Relaxed surfaces of OsSiRe8As20 (C2/m)

Miller indices refer to the conventional cell with roughly a = 21.4 Å, b = 12.4 Å, c = 7.6 Å, beta = 88.3°. A slab's termination, or an adsorbate's site, needn't be the most stable one. Unless it was free, the lattice is the bulk crystal's, which may come from another functional.

A (100) slab (40 As, 2 Os, 16 Re and 2 Si atoms), relaxed in r2SCAN+rVV10:
60
Lattice="7.5713 0 0 0 12.3826 0 0 0 25.2711" pbc="T T F"
As 4.267 8.954 7.143
As 5.333 0.064 7.357
As 6.146 7.853 8.115
As 6.116 4.497 8.213
As 0.694 1.9 8.497
As 3.072 6.168 8.486
As 0.682 10.47 8.495
Os 0.445 6.163 8.617
Re 5.84 10.347 8.644
Re 5.847 2.044 8.679
As 1.581 4.147 9.55
As 1.578 8.213 9.565
Re 4.162 4.07 9.697
Re 4.161 8.319 9.682
Re 1.581 0.009 9.769
As 6.644 0.005 9.824
As 3.676 1.567 9.894
As 3.671 10.849 9.905
As 5.027 6.207 10.824
As 6.238 3.105 10.904
Si 7.488 6.193 10.87
As 6.227 9.279 10.887
As 1.185 1.539 11.777
As 1.188 10.841 11.777
Re 3.269 0.005 11.999
Re 0.747 4.074 12.025
As 3.298 4.136 12.032
Re 0.738 8.303 12.032
As 3.285 8.251 12.03
As 5.803 0.004 12.188
As 1.621 6.187 13.083
As 4.126 2.056 13.239
Re 6.677 2.118 13.246
As 4.138 10.323 13.241
Re 6.685 10.271 13.24
Re 4.155 6.186 13.272
As 6.239 4.652 13.494
As 6.236 7.733 13.495
As 1.186 3.086 14.367
As 1.196 9.294 14.385
As 2.397 12.367 14.448
Si 7.507 12.381 14.401
As 3.747 4.624 15.377
As 0.78 6.186 15.447
As 3.753 7.725 15.366
Re 5.842 6.182 15.503
Re 3.261 2.121 15.574
Re 3.263 10.255 15.589
As 5.843 2.044 15.721
As 5.846 10.361 15.706
Re 1.577 4.147 16.592
Re 1.584 8.227 16.627
Os 6.979 0.029 16.655
As 4.351 0.023 16.785
As 6.729 4.291 16.774
As 6.742 8.104 16.776
As 1.308 1.695 17.058
As 1.278 10.721 17.156
As 2.091 6.127 17.914
As 3.157 9.62 18.128

A (100) slab (40 As, 2 Os, 16 Re and 2 Si atoms), relaxed in r2SCAN+rVV10 with the first 20 atoms held:
60
Lattice="7.5713 0 0 0 12.3826 0 0 0 24.3405" pbc="T T F"
As 6.25 3.114 10.837
As 5.017 6.191 10.839
As 6.25 9.269 10.837
Si 7.496 6.191 10.922
As 1.202 1.541 11.745
As 1.202 10.842 11.745
Re 3.284 0 11.991
As 3.286 4.132 12.037
As 3.286 8.251 12.037
As 5.841 0 12.095
Re 0.738 4.083 12.077
Re 0.738 8.3 12.077
As 4.138 2.06 13.234
Re 6.686 2.108 13.194
As 1.583 6.191 13.176
As 4.138 10.323 13.234
Re 6.686 10.274 13.194
Re 4.14 6.191 13.28
As 6.222 4.65 13.526
As 6.222 7.732 13.526
As 2.01 0 7.25
As 4.217 3.476 7.181
As 4.217 8.907 7.181
As 5.287 0 7.375
As 6.177 4.51 8.099
As 6.177 7.873 8.099
As 0.741 1.943 8.296
As 0.741 10.439 8.296
As 3.047 6.191 8.418
Re 5.823 2.041 8.625
Os 0.481 6.191 8.637
Re 5.823 10.341 8.625
As 1.605 4.209 9.629
As 1.605 8.174 9.629
Re 1.625 0 9.743
Re 4.167 4.072 9.685
Re 4.167 8.311 9.685
As 6.682 0 9.764
As 3.704 1.562 9.936
As 3.704 10.82 9.936
As 1.176 3.061 14.344
As 1.176 9.321 14.344
As 2.376 0 14.419
Si 7.485 0 14.366
As 3.723 4.638 15.436
As 3.723 7.745 15.436
Re 5.848 6.191 15.515
Re 3.269 2.094 15.558
As 0.826 6.191 15.612
Re 3.269 10.289 15.558
As 5.849 2.047 15.69
As 5.849 10.335 15.69
Re 1.558 4.005 16.51
Re 1.558 8.377 16.51
Os 6.994 0 16.649
As 4.341 0 16.738
As 6.745 4.297 16.83
As 6.745 8.086 16.83
As 1.257 1.656 17.033
As 1.257 10.727 17.033

A (100) slab (40 As, 2 Os, 16 Re and 2 Si atoms), relaxed in RPBE:
60
Lattice="7.6834 0 0 0 12.549 0 0 0 25.4167" pbc="T T F"
As 4.375 3.482 7.133
As 5.453 12.485 7.352
As 6.278 4.589 8.142
As 6.243 7.993 8.239
As 0.713 1.928 8.508
As 3.153 6.301 8.495
As 0.727 10.633 8.502
Os 0.484 6.306 8.646
Re 5.951 2.061 8.66
Re 5.96 10.474 8.699
As 1.631 4.225 9.604
As 1.632 8.352 9.589
Re 4.252 4.119 9.709
Re 4.252 8.424 9.729
Re 1.626 12.54 9.802
As 3.751 1.556 9.942
As 3.757 10.96 9.928
As 6.767 12.543 9.854
As 6.345 3.144 10.935
As 5.135 6.258 10.871
Si 7.632 6.274 10.927
As 6.355 9.4 10.955
As 1.228 1.562 11.839
As 1.226 10.99 11.838
Re 0.773 4.137 12.097
As 3.359 4.19 12.089
Re 0.781 8.418 12.091
As 3.37 8.354 12.093
Re 3.34 12.544 12.063
As 5.908 12.545 12.251
As 1.673 6.279 13.166
As 4.223 2.084 13.328
Re 6.808 2.138 13.32
Re 6.8 10.406 13.326
As 4.211 10.47 13.324
Re 4.241 6.279 13.354
As 6.353 4.713 13.578
As 6.356 7.834 13.578
As 2.447 0.016 14.545
Si 7.633 0.001 14.489
As 1.237 3.131 14.482
As 1.227 9.423 14.461
As 3.83 4.718 15.475
As 3.825 7.864 15.488
As 0.814 6.28 15.562
Re 5.956 6.283 15.614
Re 3.329 2.156 15.708
Re 3.329 10.4 15.688
As 5.951 2.049 15.813
As 5.95 10.472 15.827
Re 1.622 8.35 16.717
Re 1.631 4.214 16.757
Os 7.098 12.518 16.771
As 6.868 4.347 16.909
As 6.855 8.191 16.914
As 4.428 12.523 16.922
As 1.339 10.831 17.178
As 1.303 1.686 17.275
As 2.128 6.339 18.065
As 3.206 2.793 18.283

A (100) slab with H added as an adsorbate (40 As, 1 H, 2 Os, 16 Re and 2 Si atoms), relaxed in RPBE with the first 42 atoms held:
61
Lattice="7.6834 0 0 0 12.549 0 0 0 25.4167" pbc="T T F"
As 4.375 3.482 5.883
As 5.453 12.485 6.102
As 6.278 4.589 6.892
As 6.243 7.993 6.989
As 3.153 6.301 7.245
As 0.713 1.928 7.258
As 0.727 10.633 7.252
Re 5.951 2.061 7.41
Os 0.484 6.306 7.396
Re 5.96 10.474 7.449
As 1.632 8.352 8.339
As 1.631 4.225 8.354
Re 4.252 4.119 8.459
Re 4.252 8.424 8.479
Re 1.626 12.54 8.552
As 6.767 12.543 8.604
As 3.751 1.556 8.692
As 3.757 10.96 8.678
As 5.135 6.258 9.621
As 6.345 3.144 9.685
Si 7.632 6.274 9.677
As 6.355 9.4 9.705
As 1.228 1.562 10.589
As 1.226 10.99 10.588
Re 0.773 4.137 10.847
As 3.359 4.19 10.839
Re 0.781 8.418 10.841
As 3.37 8.354 10.843
Re 3.34 12.544 10.813
As 5.908 12.545 11.001
As 1.673 6.279 11.916
As 4.223 2.084 12.078
Re 6.808 2.138 12.07
Re 4.241 6.279 12.104
Re 6.8 10.406 12.076
As 4.211 10.47 12.074
As 6.353 4.713 12.328
As 6.356 7.834 12.328
Si 7.633 0.001 13.239
As 1.237 3.131 13.232
As 1.227 9.423 13.211
As 2.447 0.016 13.295
As 3.836 4.714 14.217
As 0.829 6.304 14.348
As 3.845 7.858 14.256
Re 5.967 6.28 14.358
Re 3.318 10.386 14.432
Re 3.331 2.148 14.458
As 5.96 2.06 14.565
As 5.956 10.461 14.57
Re 1.641 4.204 15.493
Re 1.641 8.379 15.53
Os 7.098 12.525 15.528
As 6.856 4.351 15.684
As 6.789 8.183 15.725
As 4.433 12.516 15.66
As 1.337 10.879 15.894
As 1.292 1.699 16.039
As 2.213 6.237 16.816
As 3.233 2.77 17.016
H 1.17 8.57 17.13

A (100) slab with H added as an adsorbate (40 As, 1 H, 2 Os, 16 Re and 2 Si atoms), relaxed in RPBE with the first 42 atoms held:
61
Lattice="7.6834 0 0 0 12.549 0 0 0 25.4167" pbc="T T F"
As 4.375 3.482 5.883
As 5.453 12.485 6.102
As 6.278 4.589 6.892
As 6.243 7.993 6.989
As 3.153 6.301 7.245
As 0.713 1.928 7.258
As 0.727 10.633 7.252
Re 5.951 2.061 7.41
Os 0.484 6.306 7.396
Re 5.96 10.474 7.449
As 1.632 8.352 8.339
As 1.631 4.225 8.354
Re 4.252 4.119 8.459
Re 4.252 8.424 8.479
Re 1.626 12.54 8.552
As 6.767 12.543 8.604
As 3.751 1.556 8.692
As 3.757 10.96 8.678
As 5.135 6.258 9.621
As 6.345 3.144 9.685
Si 7.632 6.274 9.677
As 6.355 9.4 9.705
As 1.228 1.562 10.589
As 1.226 10.99 10.588
Re 0.773 4.137 10.847
As 3.359 4.19 10.839
Re 0.781 8.418 10.841
As 3.37 8.354 10.843
Re 3.34 12.544 10.813
As 5.908 12.545 11.001
As 1.673 6.279 11.916
As 4.223 2.084 12.078
Re 6.808 2.138 12.07
Re 4.241 6.279 12.104
Re 6.8 10.406 12.076
As 4.211 10.47 12.074
As 6.353 4.713 12.328
As 6.356 7.834 12.328
Si 7.633 0.001 13.239
As 1.237 3.131 13.232
As 1.227 9.423 13.211
As 2.447 0.016 13.295
As 3.831 4.734 14.23
As 0.808 6.302 14.287
As 3.836 7.845 14.262
Re 5.953 6.295 14.356
Re 3.34 10.404 14.438
Re 3.322 2.161 14.46
As 5.944 2.047 14.561
As 5.961 10.453 14.571
Re 1.621 8.376 15.445
Re 1.613 4.232 15.498
Os 7.095 12.519 15.52
As 6.843 4.392 15.674
As 6.795 8.272 15.738
As 4.427 12.514 15.656
As 1.327 10.835 15.933
As 1.28 1.712 16.027
As 2.006 6.354 16.799
As 3.209 2.8 17.01
H 6.171 8.498 17.132

A (100) slab with H added as an adsorbate (40 As, 1 H, 2 Os, 16 Re and 2 Si atoms), relaxed in RPBE with the first 42 atoms held:
61
Lattice="7.6834 0 0 0 12.549 0 0 0 25.4167" pbc="T T F"
As 4.375 3.482 5.883
As 5.453 12.485 6.102
As 6.278 4.589 6.892
As 6.243 7.993 6.989
As 3.153 6.301 7.245
As 0.713 1.928 7.258
As 0.727 10.633 7.252
Re 5.951 2.061 7.41
Os 0.484 6.306 7.396
Re 5.96 10.474 7.449
As 1.632 8.352 8.339
As 1.631 4.225 8.354
Re 4.252 4.119 8.459
Re 4.252 8.424 8.479
Re 1.626 12.54 8.552
As 6.767 12.543 8.604
As 3.751 1.556 8.692
As 3.757 10.96 8.678
As 5.135 6.258 9.621
As 6.345 3.144 9.685
Si 7.632 6.274 9.677
As 6.355 9.4 9.705
As 1.228 1.562 10.589
As 1.226 10.99 10.588
Re 0.773 4.137 10.847
As 3.359 4.19 10.839
Re 0.781 8.418 10.841
As 3.37 8.354 10.843
Re 3.34 12.544 10.813
As 5.908 12.545 11.001
As 1.673 6.279 11.916
As 4.223 2.084 12.078
Re 6.808 2.138 12.07
Re 4.241 6.279 12.104
Re 6.8 10.406 12.076
As 4.211 10.47 12.074
As 6.353 4.713 12.328
As 6.356 7.834 12.328
Si 7.633 0.001 13.239
As 1.237 3.131 13.232
As 1.227 9.423 13.211
As 2.447 0.016 13.295
As 3.83 4.709 14.224
As 3.823 7.86 14.243
As 0.811 6.269 14.314
Re 5.953 6.268 14.37
Re 3.322 10.393 14.438
As 5.95 2.046 14.527
Re 3.343 2.143 14.459
As 5.93 10.419 14.599
Re 1.633 4.198 15.505
Re 1.613 8.35 15.461
Os 7.055 12.486 15.6
As 6.859 4.32 15.669
As 6.846 8.164 15.687
As 4.383 12.472 15.673
As 1.345 1.665 16.032
As 1.312 10.815 15.968
H 6.583 0.962 16.796
As 2.105 6.333 16.805
As 3.213 2.811 17.043
